Relaxed point defects in Ni3Fe4Pt2 (I4/mmm)

Each is one defect in a periodic cell, named by the atoms that it adds and removes. Nearby atoms may have rearranged, and its site needn't be the most stable one. Unless it was free, the lattice is the bulk crystal's, which may come from another functional.

One Ni vacancy (Fe48Ni35Pt24, net moment 177.9 μB), relaxed in r2SCAN:
107
Lattice="5.2726 -7.9089 0 5.2726 7.9089 0 3.9544 1.3181 16.0372" pbc="T T T"
Ni 5.275 -5.299 0.034
Ni 2.624 0.005 0.034
Ni 7.922 -0.004 0.039
Ni 5.27 5.299 0.04
Ni 10.545 0 0.125
Ni 7.919 -2.618 0.194
Ni 2.626 2.619 0.186
Fe 3.871 -3.952 1.63
Fe 6.676 3.946 1.628
Fe 6.485 -3.959 1.678
Fe 3.916 -1.375 1.657
Fe 6.521 -1.243 1.683
Fe 4.018 1.244 1.681
Fe 6.625 1.376 1.655
Fe 9.168 1.374 1.724
Fe 4.057 3.954 1.677
Fe 6.655 6.537 1.723
Fe 9.307 -1.213 1.808
Fe 1.239 1.217 1.807
Ni 7.898 -2.642 3.226
Ni 2.646 2.642 3.23
Ni 5.252 -5.215 3.331
Ni 5.263 -2.625 3.329
Ni 2.702 -0.012 3.348
Ni 7.842 0.014 3.347
Ni 5.281 2.623 3.327
Ni 5.293 5.212 3.322
Ni 5.272 0.001 3.357
Ni 7.893 2.656 3.379
Ni 7.924 5.248 3.377
Fe 9.201 -1.354 4.947
Fe 6.617 -6.556 4.95
Fe 6.609 -3.95 5.011
Fe 3.973 -1.33 5.047
Fe 6.591 -1.344 5.028
Fe 3.954 1.345 5.028
Fe 6.569 1.33 5.048
Fe 9.213 1.339 4.972
Fe 3.936 3.952 5.008
Fe 6.601 6.568 4.968
Fe 6.573 3.951 5.051
Fe 9.241 3.958 5.053
Pt 10.544 0 6.767
Pt 7.904 -5.272 6.913
Pt 5.278 -2.641 6.939
Pt 7.911 -2.637 6.915
Pt 2.626 0.002 6.895
Pt 5.272 0 6.93
Pt 7.917 -0.003 6.899
Pt 5.266 2.641 6.937
Pt 7.91 2.634 6.932
Pt 10.548 2.625 6.907
Pt 5.267 5.283 6.902
Pt 7.906 5.275 6.93
Pt 6.592 -3.954 9.121
Pt 9.224 -3.95 9.113
Pt 3.958 -1.319 9.114
Pt 6.596 -1.32 9.121
Pt 9.227 -1.314 9.089
Pt 3.953 1.318 9.113
Pt 6.594 1.315 9.118
Pt 9.231 1.315 9.094
Pt 11.86 1.318 9.09
Pt 6.592 3.957 9.11
Pt 9.233 3.953 9.12
Pt 6.588 6.596 9.081
Fe 7.894 -5.257 11.01
Fe 5.292 -2.637 11.037
Fe 7.894 -2.631 11.032
Fe 10.532 -2.624 10.99
Fe 5.287 -0.021 11.014
Fe 7.911 -0.014 11.014
Fe 10.536 0.003 10.992
Fe 5.272 2.636 10.995
Fe 7.922 2.632 11.004
Fe 10.552 2.646 11.015
Fe 7.922 5.272 10.998
Fe 7.903 7.906 10.988
Ni 9.241 -3.959 12.704
Ni 9.241 -1.316 12.723
Ni 11.865 -1.323 12.664
Ni 3.953 1.316 12.663
Ni 6.588 1.323 12.702
Ni 9.228 1.317 12.707
Ni 11.868 1.31 12.697
Ni 6.587 3.962 12.666
Ni 9.215 3.954 12.73
Ni 9.212 6.597 12.708
Ni 6.594 -3.96 12.804
Ni 6.592 -1.311 12.804
Fe 7.992 -5.371 14.372
Fe 8.012 -2.657 14.357
Fe 10.631 -2.651 14.413
Fe 10.62 -0.058 14.386
Fe 13.158 -0.029 14.396
Fe 5.19 0.095 14.374
Fe 7.943 0.072 14.355
Fe 10.517 2.559 14.354
Fe 5.293 2.663 14.393
Fe 7.833 2.693 14.382
Fe 7.82 5.296 14.414
Fe 10.448 5.297 14.358
Ni 6.59 -1.308 15.876
Ni 11.867 3.943 15.874
Ni 9.228 -1.313 16.024
Ni 9.226 1.319 16.015
Ni 9.225 3.949 16.016
